Relaxed surfaces of CsH (Pm-3m)

Miller indices refer to the conventional cell with roughly a = 3.8 Å. A slab's termination, or an adsorbate's site, needn't be the most stable one. Unless it was free, the lattice is the bulk crystal's, which may come from another functional.

A (111) slab (14 Cs and 14 H atoms), relaxed in r2SCAN+rVV10:
28
Lattice="5.3268 0 0 0 9.2263 0 0 0 31.6027" pbc="T T F"
H 0 0.12 8.411
Cs 2.663 8.087 8.876
Cs 0 2.897 9.266
H 0 6.013 10.31
H 2.663 1.715 10.406
Cs 2.663 4.714 11.504
Cs 0 9.108 11.452
H 0 3.07 12.538
H 2.663 7.706 12.539
Cs 2.663 1.545 13.585
Cs 0 6.143 13.667
H 2.663 4.628 14.683
H 0 9.217 14.743
Cs 0 3.075 15.801
Cs 2.663 7.689 15.801
H 2.663 1.523 16.92
H 0 6.16 16.86
Cs 0 0.008 17.936
Cs 2.663 4.606 18.018
H 0 3.081 19.065
H 2.663 7.671 19.064
Cs 2.663 1.437 20.098
Cs 0 6.269 20.151
H 2.663 4.435 21.196
H 0 0.138 21.293
Cs 0 3.254 22.336
Cs 2.663 7.29 22.727
H 0 6.031 23.191

A (111) slab with Cs beyond the crystal's formula (7 Cs and 6 H atoms, net moment 1 μB), relaxed in r2SCAN+rVV10:
13
Lattice="5.3268 0 0 2.6634 4.6132 0 0 0 29.428" pbc="T T F"
Cs 0 0 7.913
H 2.663 1.538 9.341
Cs 5.327 3.075 10.414
H 0 0 11.44
Cs 2.663 1.538 12.542
H 5.327 3.075 13.608
Cs 0 0 14.714
H 2.663 1.538 15.82
Cs 5.327 3.075 16.886
H 0 0 17.988
Cs 2.663 1.538 19.015
H 5.327 3.075 20.087
Cs 0 0 21.515

A (111) slab with Cs2 beyond the crystal's formula (14 Cs and 12 H atoms), relaxed in r2SCAN+rVV10:
26
Lattice="5.3268 0 0 0 9.2263 0 0 0 31.6027" pbc="T T F"
Cs 2.663 1.345 8.394
Cs 0 6.128 8.487
H 0 9.13 8.478
H 0 3.164 10.364
Cs 0 0.165 11.363
Cs 2.663 4.41 11.407
H 2.663 1.449 12.546
H 0 6.236 12.504
Cs 0 3.087 13.646
Cs 2.663 7.682 13.64
H 2.663 4.609 14.713
H 0 0.002 14.763
Cs 2.663 1.538 15.801
Cs 0 6.151 15.801
H 0 3.074 16.84
H 2.663 7.693 16.889
Cs 2.663 4.62 17.962
Cs 0 9.214 17.957
H 2.663 1.626 19.056
H 0 6.066 19.099
Cs 0 2.911 20.24
Cs 2.663 7.892 20.196
H 0 9.137 21.239
H 0 3.171 23.124
Cs 0 6.174 23.116
Cs 2.663 1.731 23.209

A (111) slab with Cs2 beyond the crystal's formula (14 Cs and 12 H atoms, net moment 2 μB), relaxed in r2SCAN+rVV10:
26
Lattice="5.3268 0 0 0 9.2263 0 0 0 31.6027" pbc="T T F"
H 0 9.137 8.43
Cs 2.663 1.349 8.571
Cs 0 6.175 8.63
H 0 3.188 10.329
Cs 0 0.143 11.37
Cs 2.663 4.449 11.431
H 2.663 1.465 12.533
H 0 6.216 12.523
Cs 0 3.083 13.644
Cs 2.663 7.685 13.636
H 2.663 4.604 14.708
H 0 0.007 14.761
Cs 2.663 1.538 15.801
Cs 0 6.151 15.801
H 0 3.068 16.842
H 2.663 7.698 16.894
Cs 2.663 4.616 17.966
Cs 0 9.219 17.959
H 2.663 1.611 19.07
H 0 6.086 19.08
Cs 0 2.932 20.233
Cs 2.663 7.853 20.172
H 0 9.113 21.274
Cs 2.663 1.727 23.032
Cs 0 6.127 22.973
H 0 3.165 23.173

A (111) slab with H4 beyond the crystal's formula (12 Cs and 16 H atoms), relaxed in r2SCAN+rVV10:
28
Lattice="5.3268 0 0 0 9.2263 0 0 0 31.6027" pbc="T T F"
H 0 1.063 8.497
Cs 0 3.739 8.528
H 2.663 1.588 9.664
H 2.663 1.929 10.332
H 0 5.868 10.528
Cs 0 8.879 10.922
Cs 2.663 4.847 11.543
H 0 2.913 12.329
H 2.663 7.72 12.611
Cs 2.663 1.456 13.59
Cs 0 6.245 13.67
H 2.663 4.619 14.692
H 0 9.222 14.785
Cs 0 3.075 15.801
Cs 2.663 7.689 15.801
H 0 6.155 16.818
H 2.663 1.532 16.91
Cs 0 9.132 17.932
Cs 2.663 4.695 18.013
H 2.663 7.657 18.992
H 0 3.237 19.273
Cs 2.663 1.304 20.059
Cs 0 6.498 20.68
H 0 0.283 21.075
H 2.663 4.222 21.271
H 2.663 4.563 21.939
Cs 0 2.412 23.075
H 0 5.088 23.106
